Relaxed structures: R-3m PtCoO2(0001) on I41/a CaZnF4(112)

14 cells of PtCoO2(0001) on 2 of CaZnF4(112), with [41-50] along [1-10]; the film is strained by +2.3% and −0.5% in the plane and −0.1% along its normal. The learned potential PET-MAD placed the film on the substrate, for up to three pairs of terminations. DFT then relaxed up to 6 Å on each side of the interface, with the rest of the substrate held and the rest of the film rigid, and the same atoms of each slab alone.

The interface (24 Ca, 28 Co, 96 F, 56 O, 28 Pt and 24 Zn atoms), relaxed in r2SCAN+rVV10:
256
Lattice="0 7.4097 0 -13.1973 0 0 0 0 43.2" pbc="T T F"
F -8.842 2.463 6.964
F -2.244 2.463 6.964
F -8.806 5.483 7.417
F -2.207 5.483 7.417
F -12.595 4.019 7.723
F -5.997 4.019 7.723
F -12.656 7.206 7.736
F -6.058 7.206 7.736
Ca -7.103 1.92 8.141
Ca -0.504 1.92 8.141
Ca -10.186 3.796 8.081
Ca -3.587 3.796 8.081
Zn -7.075 5.577 8.152
Zn -0.477 5.577 8.152
F -11.32 1.848 8.438
F -4.721 1.848 8.438
Zn -10.657 0.089 8.627
Zn -4.059 0.089 8.627
F -8.764 0.435 8.982
F -2.166 0.435 8.982
F -10.899 5.695 9.132
F -4.3 5.695 9.132
F -8.281 3.531 9.385
F -1.682 3.531 9.385
F -6.97 5.888 10.092
F -0.371 5.888 10.092
F -6.72 1.526 10.399
F -0.121 1.526 10.399
F -10.787 3.479 10.574
F -4.189 3.479 10.574
F -10.711 0.287 10.838
F -4.112 0.287 10.838
Ca -8.297 0.019 11.223
Ca -1.698 0.019 11.223
Zn -11.686 1.948 11.282
Zn -5.087 1.948 11.282
Zn -8.403 3.728 11.284
Zn -1.804 3.728 11.284
Ca -11.634 5.532 11.292
Ca -5.036 5.532 11.292
F -9.288 5.397 11.653
F -2.69 5.397 11.653
F -13.183 3.922 12.024
F -6.584 3.922 12.024
F -8.918 2.055 12.091
F -2.32 2.055 12.091
F -12.927 7.131 12.434
F -6.329 7.131 12.434
F -11.531 2.131 13.185
F -4.933 2.131 13.185
F -11.28 5.279 13.555
F -4.681 5.279 13.555
F -8.87 7.186 13.552
F -2.271 7.186 13.552
F -8.557 3.929 14.012
F -1.958 3.929 14.012
Zn -12.839 0 14.342
Zn -6.24 0 14.342
Ca -9.54 1.852 14.342
Ca -2.941 1.852 14.342
Ca -12.839 3.705 14.342
Ca -6.24 3.705 14.342
Zn -9.54 5.557 14.342
Zn -2.941 5.557 14.342
F -7.223 1.629 14.673
F -0.624 1.629 14.673
F -11.098 0.278 15.13
F -4.5 0.278 15.13
F -6.91 5.781 15.133
F -0.311 5.781 15.133
F -10.847 3.426 15.5
F -4.248 3.426 15.5
F -9.451 5.835 16.251
F -2.853 5.835 16.251
F -9.2 1.574 16.621
F -2.601 1.574 16.621
F -6.79 3.481 16.617
F -0.191 3.481 16.617
F -13.076 0.224 17.078
F -6.477 0.224 17.078
Ca -10.759 0 17.408
Ca -4.16 0 17.408
Zn -7.46 1.852 17.408
Zn -0.861 1.852 17.408
Zn -10.759 3.705 17.408
Zn -4.16 3.705 17.408
Ca -7.46 5.557 17.408
Ca -0.861 5.557 17.408
F -11.741 5.333 17.738
F -5.143 5.333 17.738
F -11.429 2.076 18.199
F -4.83 2.076 18.199
F -9.018 3.983 18.195
F -2.42 3.983 18.195
F -8.767 7.131 18.566
F -2.168 7.131 18.566
F -7.371 2.131 19.316
F -0.773 2.131 19.316
F -7.101 5.032 19.634
F -0.577 5.27 19.656
F -11.342 7.161 19.712
F -4.507 7.173 19.727
F -4.408 4.002 20.146
F -11.008 3.94 20.177
Zn -5.448 5.629 20.324
Ca -12.037 1.842 20.432
Zn -12.048 5.519 20.43
Zn -2.307 7.39 20.439
Zn -8.758 0.084 20.475
F -3.075 1.718 20.549
Ca -5.364 1.938 20.498
Ca -2.123 3.727 20.496
F -9.746 1.685 20.627
Ca -8.7 3.671 20.567
F -6.833 0.096 20.904
F -0.554 0.257 21.226
F -9.165 5.813 21.333
F -0.162 3.583 21.625
F -2.583 5.836 21.583
F -6.891 3.037 22.053
F -5.384 5.599 22.237
F -11.838 5.836 22.33
F -4.693 1.131 22.544
F -11.998 1.584 22.641
F -2.904 3.292 22.751
F -8.835 0.501 22.893
F -9.305 3.648 22.881
Ca -6.556 7.316 23.119
Zn -12.887 3.241 23.436
Ca -0.172 7.244 23.369
Ca -3.56 5.246 23.591
Ca -9.9 5.902 23.552
Zn -3.726 1.982 24.046
Zn -7.339 3.499 23.991
Zn -9.453 1.981 24.241
F -7.646 5.78 24.329
F -0.822 1.955 24.402
F -5.389 3.972 24.405
F -0.169 4.946 24.376
F -2.136 6.906 24.38
F -6.494 1.561 24.495
F -11.258 3.158 24.494
F -4.905 6.716 24.539
F -11.562 7.277 24.533
Pt -8.368 3.359 26.286
Pt -9.335 0.801 26.382
Pt -3.679 1.789 26.413
Pt -2.793 4.344 26.395
Pt -11.979 0.073 26.523
Pt -6.562 1.318 26.522
Pt -0.896 2.187 26.488
Pt -11.292 2.91 26.538
Pt -5.519 3.9 26.495
Pt -0.054 4.943 26.485
Pt -10.178 5.403 26.457
Pt -7.547 5.968 26.472
Pt -4.761 6.591 26.544
Pt -1.972 6.999 26.477
O -12.206 0.16 28.477
O -6.588 1.228 28.485
O -3.748 1.762 28.548
O -0.93 2.28 28.459
O -11.281 2.818 28.494
O -8.478 3.347 28.513
O -5.618 3.871 28.468
O -13.188 4.929 28.457
O -7.533 5.993 28.454
O -4.688 6.527 28.498
O -1.879 7.043 28.452
O -9.406 0.684 28.56
O -2.812 4.407 28.556
O -10.351 5.468 28.58
Co -2.196 1.237 29.449
Co -12.554 1.764 29.435
Co -6.913 2.83 29.443
Co -1.253 3.884 29.447
Co -5.956 5.474 29.435
Co -0.301 6.527 29.424
Co -7.854 0.178 29.457
Co -5.01 0.717 29.463
Co -9.716 2.291 29.469
Co -4.066 3.354 29.474
Co -11.612 4.415 29.46
Co -8.791 4.934 29.465
Co -3.128 5.996 29.458
Co -10.66 7.059 29.49
O -3.448 0.196 30.415
O -0.612 0.71 30.394
O -11.006 1.258 30.418
O -8.155 1.777 30.419
O -5.347 2.305 30.413
O -2.498 2.831 30.419
O -12.882 3.351 30.402
O -10.052 3.899 30.422
O -7.208 4.424 30.404
O -4.402 4.967 30.414
O -1.557 5.486 30.406
O -11.959 6.005 30.413
O -9.096 6.541 30.427
O -6.275 7.059 30.404
Pt -3.446 0.187 32.416
Pt -0.618 0.717 32.416
Pt -10.987 1.246 32.416
Pt -8.159 1.775 32.416
Pt -5.331 2.304 32.416
Pt -2.503 2.834 32.416
Pt -12.873 3.363 32.416
Pt -10.045 3.892 32.416
Pt -7.217 4.421 32.416
Pt -4.389 4.951 32.416
Pt -1.561 5.48 32.416
Pt -11.93 6.009 32.416
Pt -9.102 6.539 32.416
Pt -6.274 7.068 32.416
O -3.439 0.186 34.387
O -0.611 0.716 34.387
O -10.98 1.245 34.387
O -8.152 1.774 34.387
O -5.324 2.303 34.387
O -2.496 2.833 34.387
O -12.866 3.362 34.387
O -10.038 3.891 34.387
O -7.21 4.42 34.387
O -4.382 4.95 34.387
O -1.554 5.479 34.387
O -11.923 6.008 34.387
O -9.095 6.537 34.387
O -6.267 7.067 34.387
Co -12.245 0.198 35.375
Co -9.417 0.727 35.375
Co -6.589 1.256 35.375
Co -3.761 1.785 35.375
Co -0.933 2.315 35.375
Co -11.303 2.844 35.375
Co -8.475 3.373 35.375
Co -5.646 3.902 35.375
Co -2.818 4.432 35.375
Co -13.188 4.961 35.375
Co -10.36 5.49 35.375
Co -7.532 6.019 35.375
Co -4.704 6.549 35.375
Co -1.876 7.078 35.375
O -7.849 0.204 36.236
O -5.021 0.734 36.236
O -2.193 1.263 36.236
O -12.563 1.792 36.236
O -9.735 2.321 36.236
O -6.907 2.851 36.236
O -4.079 3.38 36.236
O -1.251 3.909 36.236
O -11.62 4.438 36.236
O -8.792 4.968 36.236
O -5.964 5.497 36.236
O -3.136 6.026 36.236
O -0.308 6.555 36.236
O -10.677 7.085 36.236

The strained slab of R-3m PtCoO2(0001) alone (28 Co, 56 O and 28 Pt atoms), relaxed in r2SCAN+rVV10:
112
Lattice="0 7.4097 0 -13.1973 0 0 0 0 23.04" pbc="T T F"
Pt -12.287 0.251 6.656
Pt -9.459 0.78 6.656
Pt -6.631 1.309 6.656
Pt -3.803 1.839 6.656
Pt -0.975 2.368 6.656
Pt -11.344 2.897 6.656
Pt -8.516 3.426 6.656
Pt -5.688 3.955 6.656
Pt -2.86 4.485 6.656
Pt -0.032 5.014 6.656
Pt -10.402 5.543 6.656
Pt -7.574 6.073 6.656
Pt -4.746 6.602 6.656
Pt -1.918 7.131 6.656
O -12.283 0.232 8.679
O -9.454 0.761 8.679
O -6.627 1.291 8.679
O -3.799 1.82 8.679
O -0.971 2.349 8.679
O -11.34 2.878 8.679
O -8.512 3.408 8.679
O -5.684 3.937 8.679
O -2.856 4.466 8.679
O -0.028 4.995 8.679
O -10.397 5.525 8.679
O -7.569 6.054 8.679
O -4.741 6.583 8.679
O -1.913 7.112 8.679
Co -7.889 0.242 9.634
Co -5.061 0.771 9.634
Co -2.233 1.3 9.634
Co -12.603 1.829 9.634
Co -9.775 2.359 9.634
Co -6.947 2.888 9.634
Co -4.119 3.417 9.634
Co -1.291 3.946 9.634
Co -11.66 4.476 9.634
Co -8.832 5.005 9.634
Co -6.004 5.534 9.634
Co -3.176 6.063 9.634
Co -0.348 6.593 9.634
Co -10.717 7.122 9.634
O -3.497 0.252 10.596
O -0.669 0.781 10.596
O -11.039 1.311 10.596
O -8.211 1.84 10.596
O -5.383 2.369 10.596
O -2.555 2.898 10.596
O -12.924 3.428 10.596
O -10.096 3.957 10.596
O -7.268 4.486 10.596
O -4.44 5.016 10.596
O -1.612 5.545 10.596
O -11.981 6.074 10.596
O -9.153 6.603 10.596
O -6.325 7.132 10.596
Pt -3.495 0.249 12.6
Pt -0.667 0.778 12.6
Pt -11.037 1.308 12.6
Pt -8.209 1.837 12.6
Pt -5.381 2.366 12.6
Pt -2.553 2.896 12.6
Pt -12.922 3.425 12.6
Pt -10.094 3.954 12.6
Pt -7.266 4.483 12.6
Pt -4.438 5.013 12.6
Pt -1.61 5.542 12.6
Pt -11.979 6.071 12.6
Pt -9.152 6.6 12.6
Pt -6.324 7.13 12.6
O -3.489 0.248 14.571
O -0.661 0.777 14.571
O -11.03 1.307 14.571
O -8.202 1.836 14.571
O -5.374 2.365 14.571
O -2.546 2.894 14.571
O -12.915 3.424 14.571
O -10.087 3.953 14.571
O -7.259 4.482 14.571
O -4.431 5.012 14.571
O -1.603 5.541 14.571
O -11.973 6.07 14.571
O -9.145 6.599 14.571
O -6.317 7.129 14.571
Co -12.295 0.26 15.559
Co -9.467 0.789 15.559
Co -6.639 1.318 15.559
Co -3.811 1.847 15.559
Co -0.983 2.376 15.559
Co -11.352 2.906 15.559
Co -8.524 3.435 15.559
Co -5.696 3.964 15.559
Co -2.868 4.493 15.559
Co -0.04 5.023 15.559
Co -10.409 5.552 15.559
Co -7.581 6.081 15.559
Co -4.753 6.611 15.559
Co -1.925 7.14 15.559
O -7.899 0.266 16.42
O -5.071 0.795 16.42
O -2.243 1.325 16.42
O -12.612 1.854 16.42
O -9.784 2.383 16.42
O -6.956 2.912 16.42
O -4.128 3.442 16.42
O -1.3 3.971 16.42
O -11.669 4.5 16.42
O -8.841 5.029 16.42
O -6.013 5.559 16.42
O -3.186 6.088 16.42
O -0.357 6.617 16.42
O -10.727 7.146 16.42
